Relaxed structures: Fm-3m Cu(100) on Pm-3m VIr3(100)

9 cells of Cu(100) on 4 of VIr3(100), with [01-1] along [010]; the film is strained by +0.4% and +0.4% in the plane and −0.5% along its normal. The learned potential PET-MAD placed the film on the substrate, for up to three pairs of terminations. DFT then relaxed up to 6 Å on each side of the interface, with the rest of the substrate held and the rest of the film rigid, and the same atoms of each slab alone.

The interface (Cu63Ir48V16), relaxed in r2SCAN+rVV10:
127
Lattice="7.5993 0 0 0 7.5993 0 0 0 40.32" pbc="T T F"
Ir 1.906 -0.001 7.285
Ir 5.706 -0.001 7.285
Ir 0.002 1.901 7.285
Ir 3.801 1.901 7.285
Ir 1.906 3.799 7.285
Ir 5.706 3.799 7.285
Ir 0.002 5.7 7.285
Ir 3.801 5.7 7.285
V 0.005 0 9.004
V 3.805 0 9.004
V 0.005 3.8 9.004
V 3.805 3.8 9.004
Ir 1.898 1.899 9.068
Ir 5.698 1.899 9.068
Ir 1.898 5.699 9.068
Ir 5.698 5.699 9.068
Ir 1.899 0.001 10.992
Ir 5.699 0.001 10.992
Ir 0 1.9 10.992
Ir 3.8 1.9 10.992
Ir 1.899 3.8 10.992
Ir 5.699 3.8 10.992
Ir 0 5.699 10.992
Ir 3.8 5.699 10.992
V 0 0 12.869
V 3.8 0 12.869
Ir 1.9 1.9 12.869
Ir 5.699 1.9 12.869
V 0 3.8 12.869
V 3.8 3.8 12.869
Ir 1.9 5.699 12.869
Ir 5.699 5.699 12.869
Ir 1.9 0 14.768
Ir 5.699 0 14.768
Ir 0 1.9 14.768
Ir 3.8 1.9 14.768
Ir 1.9 3.8 14.768
Ir 5.699 3.8 14.768
Ir 0 5.699 14.768
Ir 3.8 5.699 14.768
V 0 -0.001 16.605
V 3.801 0 16.618
V 0.001 3.8 16.618
V 3.8 3.8 16.606
Ir 1.913 1.913 16.66
Ir 5.686 1.913 16.661
Ir 1.913 5.686 16.661
Ir 5.686 5.686 16.662
Ir 1.897 -0.001 18.539
Ir 5.703 -0.001 18.539
Ir 0 1.896 18.538
Ir 0 5.702 18.539
Ir 3.8 1.908 18.65
Ir 1.908 3.8 18.652
Ir 5.691 3.8 18.655
Ir 3.8 5.69 18.656
V 0.002 0.003 20.323
V 3.798 0.001 20.326
V 0.001 3.796 20.326
Ir 1.836 1.835 20.458
Ir 5.763 1.832 20.461
V 3.799 3.797 20.459
Ir 1.832 5.764 20.462
Ir 5.767 5.766 20.465
Cu 7.596 2.405 22.416
Cu 7.595 5.151 22.427
Cu 2.415 7.59 22.418
Cu 5.161 7.59 22.425
Cu 5.01 5.002 22.65
Cu 2.58 2.571 22.654
Cu 5.009 2.571 22.653
Cu 2.577 5.001 22.651
Cu 7.585 7.574 22.711
Cu 3.792 1.202 24.305
Cu 1.272 1.264 24.34
Cu 6.312 1.266 24.342
Cu 1.21 3.783 24.304
Cu 6.376 3.783 24.303
Cu 1.274 6.302 24.343
Cu 6.309 6.301 24.346
Cu 3.791 6.368 24.302
Cu 3.794 3.787 24.432
Cu 2.518 2.509 26.091
Cu 5.067 2.51 26.092
Cu 7.592 2.518 26.099
Cu 7.592 5.048 26.098
Cu 2.518 5.059 26.093
Cu 5.066 5.058 26.094
Cu 2.527 7.584 26.098
Cu 5.057 7.584 26.098
Cu 7.592 7.583 26.08
Cu 1.259 1.251 27.858
Cu 3.792 1.251 27.858
Cu 6.325 1.251 27.858
Cu 1.259 3.784 27.858
Cu 3.792 3.784 27.858
Cu 6.325 3.784 27.858
Cu 1.259 6.317 27.858
Cu 3.792 6.317 27.858
Cu 6.325 6.317 27.858
Cu 2.526 2.518 29.603
Cu 5.059 2.518 29.603
Cu 7.593 2.518 29.603
Cu 2.526 5.051 29.603
Cu 5.059 5.051 29.603
Cu 7.593 5.051 29.603
Cu 2.526 7.584 29.603
Cu 5.059 7.584 29.603
Cu 7.593 7.584 29.603
Cu 1.258 1.249 31.372
Cu 3.792 1.249 31.372
Cu 6.325 1.249 31.372
Cu 1.258 3.782 31.372
Cu 3.792 3.782 31.372
Cu 6.325 3.782 31.372
Cu 1.258 6.315 31.372
Cu 3.792 6.315 31.372
Cu 6.325 6.315 31.372
Cu 2.526 2.516 33.081
Cu 5.059 2.516 33.081
Cu 7.592 2.516 33.081
Cu 2.526 5.049 33.081
Cu 5.059 5.049 33.081
Cu 7.592 5.049 33.081
Cu 2.526 7.582 33.081
Cu 5.059 7.582 33.081
Cu 7.592 7.582 33.081

The strained slab of Fm-3m Cu(100) alone (Cu63), relaxed in r2SCAN+rVV10:
63
Lattice="7.5993 0 0 0 7.5993 0 0 0 24" pbc="T T F"
Cu 2.526 2.515 6.721
Cu 5.059 2.514 6.721
Cu 7.592 2.514 6.721
Cu 2.526 5.048 6.721
Cu 5.059 5.047 6.721
Cu 7.593 5.047 6.721
Cu 2.526 7.581 6.721
Cu 5.059 7.58 6.721
Cu 7.592 7.58 6.721
Cu 1.259 1.248 8.439
Cu 3.792 1.248 8.439
Cu 6.326 1.248 8.439
Cu 1.26 3.781 8.439
Cu 3.793 3.781 8.439
Cu 6.326 3.781 8.439
Cu 1.26 6.314 8.439
Cu 3.793 6.314 8.439
Cu 6.326 6.314 8.439
Cu 2.526 2.514 10.213
Cu 5.059 2.514 10.213
Cu 7.592 2.514 10.213
Cu 2.526 5.048 10.213
Cu 5.059 5.048 10.213
Cu 7.592 5.048 10.213
Cu 2.526 7.581 10.213
Cu 5.059 7.581 10.213
Cu 7.592 7.58 10.213
Cu 1.26 1.248 12.002
Cu 3.793 1.248 12.002
Cu 6.326 1.248 12.002
Cu 1.26 3.781 12.002
Cu 3.793 3.781 12.002
Cu 6.326 3.781 12.002
Cu 1.26 6.314 12.002
Cu 3.793 6.314 12.002
Cu 6.326 6.314 12.002
Cu 2.527 2.515 13.746
Cu 5.06 2.515 13.746
Cu 7.593 2.515 13.746
Cu 2.527 5.048 13.746
Cu 5.06 5.048 13.746
Cu 7.593 5.048 13.746
Cu 2.527 7.581 13.746
Cu 5.06 7.581 13.746
Cu 7.593 7.581 13.746
Cu 1.259 1.246 15.516
Cu 3.792 1.246 15.516
Cu 6.325 1.246 15.516
Cu 1.259 3.78 15.516
Cu 3.792 3.78 15.516
Cu 6.325 3.78 15.516
Cu 1.259 6.313 15.516
Cu 3.792 6.313 15.516
Cu 6.325 6.313 15.516
Cu 2.526 2.513 17.225
Cu 5.059 2.513 17.225
Cu 7.592 2.513 17.225
Cu 2.526 5.046 17.225
Cu 5.059 5.046 17.225
Cu 7.592 5.046 17.225
Cu 2.526 7.579 17.225
Cu 5.059 7.579 17.225
Cu 7.592 7.579 17.225

The interface (Cu63Ir48V16), relaxed in r2SCAN+rVV10:
127
Lattice="7.5993 0 0 0 7.5993 0 0 0 40.32" pbc="T T F"
Ir 1.901 1.896 7.245
Ir 5.7 1.896 7.245
Ir 1.901 5.696 7.245
Ir 5.7 5.696 7.245
V 0.007 3.798 7.354
V 3.806 3.798 7.354
V 0.007 7.598 7.354
V 3.806 7.598 7.354
Ir 0.001 1.897 9.117
Ir 3.801 1.897 9.117
Ir 1.9 3.798 9.118
Ir 5.7 3.798 9.118
Ir 0.001 5.696 9.117
Ir 3.801 5.696 9.117
Ir 1.9 7.598 9.118
Ir 5.7 7.598 9.118
Ir 1.898 1.898 11.04
Ir 5.698 1.898 11.04
Ir 1.898 5.697 11.04
Ir 5.698 5.697 11.04
V 0.003 3.798 11.123
V 3.803 3.798 11.123
V 0.003 7.597 11.123
V 3.803 7.597 11.123
Ir 1.9 0 12.952
Ir 5.699 0 12.952
Ir 0 1.9 12.952
Ir 3.8 1.9 12.952
Ir 1.9 3.8 12.952
Ir 5.699 3.8 12.952
Ir 0 5.699 12.952
Ir 3.8 5.699 12.952
V 0 0 14.852
V 3.8 0 14.852
Ir 1.9 1.9 14.852
Ir 5.699 1.9 14.852
V 0 3.8 14.852
V 3.8 3.8 14.852
Ir 1.9 5.699 14.852
Ir 5.699 5.699 14.852
Ir 3.801 1.9 16.689
Ir 7.598 1.9 16.698
Ir 1.899 3.807 16.705
Ir 5.7 3.807 16.709
Ir 3.8 5.7 16.722
Ir 7.598 5.7 16.715
Ir 1.9 7.594 16.705
Ir 5.7 7.594 16.71
Ir 1.91 1.902 18.594
Ir 5.687 1.903 18.608
V 3.8 0.017 18.717
V 3.8 3.787 18.733
Ir 1.879 5.701 18.663
Ir 5.721 5.699 18.676
V 7.597 3.82 18.805
V 7.598 7.584 18.794
Ir 1.923 0.034 20.434
Ir 0.004 1.9 20.393
Ir 3.791 1.896 20.391
Ir 1.923 3.771 20.443
Ir 3.795 5.707 20.422
Ir 5.674 0.036 20.453
Ir 5.673 3.768 20.467
Ir 0.008 5.706 20.58
Cu 1.458 1.939 22.467
Cu 6.305 1.946 22.524
Cu 3.854 7.119 22.514
Cu 3.861 4.421 22.556
Cu 1.303 4.531 22.689
Cu 6.421 4.524 22.688
Cu 1.292 6.966 22.696
Cu 6.427 6.976 22.691
Cu 3.891 1.978 22.803
Cu 0.07 0.724 24.356
Cu 2.584 0.676 24.398
Cu 5.15 0.669 24.412
Cu 0.071 3.183 24.351
Cu 2.579 3.241 24.407
Cu 5.157 3.248 24.423
Cu 2.633 5.761 24.384
Cu 5.093 5.762 24.381
Cu 0.061 5.75 24.464
Cu 3.865 1.958 26.148
Cu 1.329 1.957 26.155
Cu 6.407 1.957 26.157
Cu 1.334 4.484 26.16
Cu 3.864 4.495 26.17
Cu 6.399 4.486 26.164
Cu 1.335 7.031 26.158
Cu 3.864 7.025 26.171
Cu 6.397 7.029 26.162
Cu 0.066 0.692 27.933
Cu 2.599 0.692 27.933
Cu 5.133 0.692 27.933
Cu 0.066 3.225 27.933
Cu 2.599 3.225 27.933
Cu 5.133 3.225 27.933
Cu 0.066 5.758 27.933
Cu 2.599 5.758 27.933
Cu 5.133 5.758 27.933
Cu 1.333 1.959 29.678
Cu 3.867 1.959 29.678
Cu 6.4 1.959 29.678
Cu 1.333 4.492 29.678
Cu 3.867 4.492 29.678
Cu 6.4 4.492 29.678
Cu 1.333 7.025 29.678
Cu 3.867 7.025 29.678
Cu 6.4 7.025 29.678
Cu 0.066 0.69 31.447
Cu 2.599 0.69 31.447
Cu 5.132 0.69 31.447
Cu 0.066 3.224 31.447
Cu 2.599 3.224 31.447
Cu 5.132 3.224 31.447
Cu 0.066 5.757 31.447
Cu 2.599 5.757 31.447
Cu 5.132 5.757 31.447
Cu 1.333 1.957 33.156
Cu 3.866 1.957 33.156
Cu 6.399 1.957 33.156
Cu 1.333 4.49 33.156
Cu 3.866 4.49 33.156
Cu 6.399 4.49 33.156
Cu 1.333 7.023 33.156
Cu 3.866 7.023 33.156
Cu 6.399 7.023 33.156
